Relaxed crystal structures

In27AsP26 (F-43m), relaxed in r2SCAN+rVV10:
{"group": "F-43m", "cell": {"a": 17.678}, "sites": [["In", "4a", 0, 0, 0], ["In", "16e", 0.3352, 0.3352, 0.3352], ["In", "16e", 0.6666, 0.6666, 0.6666], ["In", "24f", 0.3333, 0, 0], ["In", "48h", 0.1667, 0.1667, 0.9999], ["As", "4c", 0.25, 0.25, 0.25], ["P", "16e", 0.5833, 0.5833, 0.5833], ["P", "16e", 0.9167, 0.9167, 0.9167], ["P", "24g", 0.5834, 0.25, 0.25], ["P", "48h", 0.0829, 0.0829, 0.2498]]}

TlIn26P27 (F-43m), relaxed in r2SCAN+rVV10:
{"group": "F-43m", "cell": {"a": 17.67}, "sites": [["Tl", "4a", 0, 0, 0], ["In", "16e", 0.3333, 0.3333, 0.3333], ["In", "16e", 0.6666, 0.6666, 0.6666], ["In", "24f", 0.3333, 0, 0], ["In", "48h", 0.167, 0.167, 0.0001], ["P", "4c", 0.25, 0.25, 0.25], ["P", "16e", 0.5833, 0.5833, 0.5833], ["P", "16e", 0.9153, 0.9153, 0.9153], ["P", "24g", 0.5834, 0.25, 0.25], ["P", "48h", 0.0833, 0.0833, 0.25]]}

In27P26N (F-43m), relaxed in r2SCAN+rVV10:
{"group": "F-43m", "cell": {"a": 17.555}, "sites": [["In", "4a", 0, 0, 0], ["In", "16e", 0.3239, 0.3239, 0.3239], ["In", "16e", 0.667, 0.667, 0.667], ["In", "24f", 0.3333, 0, 0], ["In", "48h", 0.1665, 0.1665, 0.0005], ["P", "16e", 0.5836, 0.5836, 0.5836], ["P", "16e", 0.9167, 0.9167, 0.9167], ["P", "24g", 0.583, 0.25, 0.25], ["P", "48h", 0.0858, 0.0858, 0.2507], ["N", "4c", 0.25, 0.25, 0.25]]}

In26AlP27 (F-43m), relaxed in r2SCAN+rVV10:
{"group": "F-43m", "cell": {"a": 17.609}, "sites": [["In", "16e", 0.3333, 0.3333, 0.3333], ["In", "16e", 0.6668, 0.6668, 0.6668], ["In", "24f", 0.3334, 0, 0], ["In", "48h", 0.1655, 0.1655, 0.9998], ["Al", "4a", 0, 0, 0], ["P", "4c", 0.25, 0.25, 0.25], ["P", "16e", 0.5834, 0.5834, 0.5834], ["P", "16e", 0.9212, 0.9212, 0.9212], ["P", "24g", 0.5829, 0.25, 0.25], ["P", "48h", 0.0833, 0.0833, 0.25]]}

In26GaP27 (F-43m), relaxed in r2SCAN+rVV10:
{"group": "F-43m", "cell": {"a": 17.607}, "sites": [["In", "16e", 0.3333, 0.3333, 0.3333], ["In", "16e", 0.6668, 0.6668, 0.6668], ["In", "24f", 0.3334, 0, 0], ["In", "48h", 0.1654, 0.1654, 0.9999], ["Ga", "4a", 0, 0, 0], ["P", "4c", 0.25, 0.25, 0.25], ["P", "16e", 0.5834, 0.5834, 0.5834], ["P", "16e", 0.9212, 0.9212, 0.9212], ["P", "24g", 0.5829, 0.25, 0.25], ["P", "48h", 0.0833, 0.0833, 0.25]]}

In27BiP26 (F-43m), relaxed in r2SCAN+rVV10:
{"group": "F-43m", "cell": {"a": 17.744}, "sites": [["In", "4a", 0, 0, 0], ["In", "16e", 0.3405, 0.3405, 0.3405], ["In", "16e", 0.6665, 0.6665, 0.6665], ["In", "24f", 0.3333, 0, 0], ["In", "48h", 0.1668, 0.1668, 0.9996], ["Bi", "4c", 0.25, 0.25, 0.25], ["P", "16e", 0.5832, 0.5832, 0.5832], ["P", "16e", 0.9167, 0.9167, 0.9167], ["P", "24g", 0.5836, 0.25, 0.25], ["P", "48h", 0.0817, 0.0817, 0.2494]]}

In27SbP26 (F-43m), relaxed in r2SCAN+rVV10:
{"group": "F-43m", "cell": {"a": 17.726}, "sites": [["In", "4a", 0, 0, 0], ["In", "16e", 0.339, 0.339, 0.339], ["In", "16e", 0.6665, 0.6665, 0.6665], ["In", "24f", 0.3333, 0, 0], ["In", "48h", 0.1668, 0.1668, 0.9997], ["Sb", "4c", 0.25, 0.25, 0.25], ["P", "16e", 0.5832, 0.5832, 0.5832], ["P", "16e", 0.9167, 0.9167, 0.9167], ["P", "24g", 0.5835, 0.25, 0.25], ["P", "48h", 0.082, 0.082, 0.2496]]}
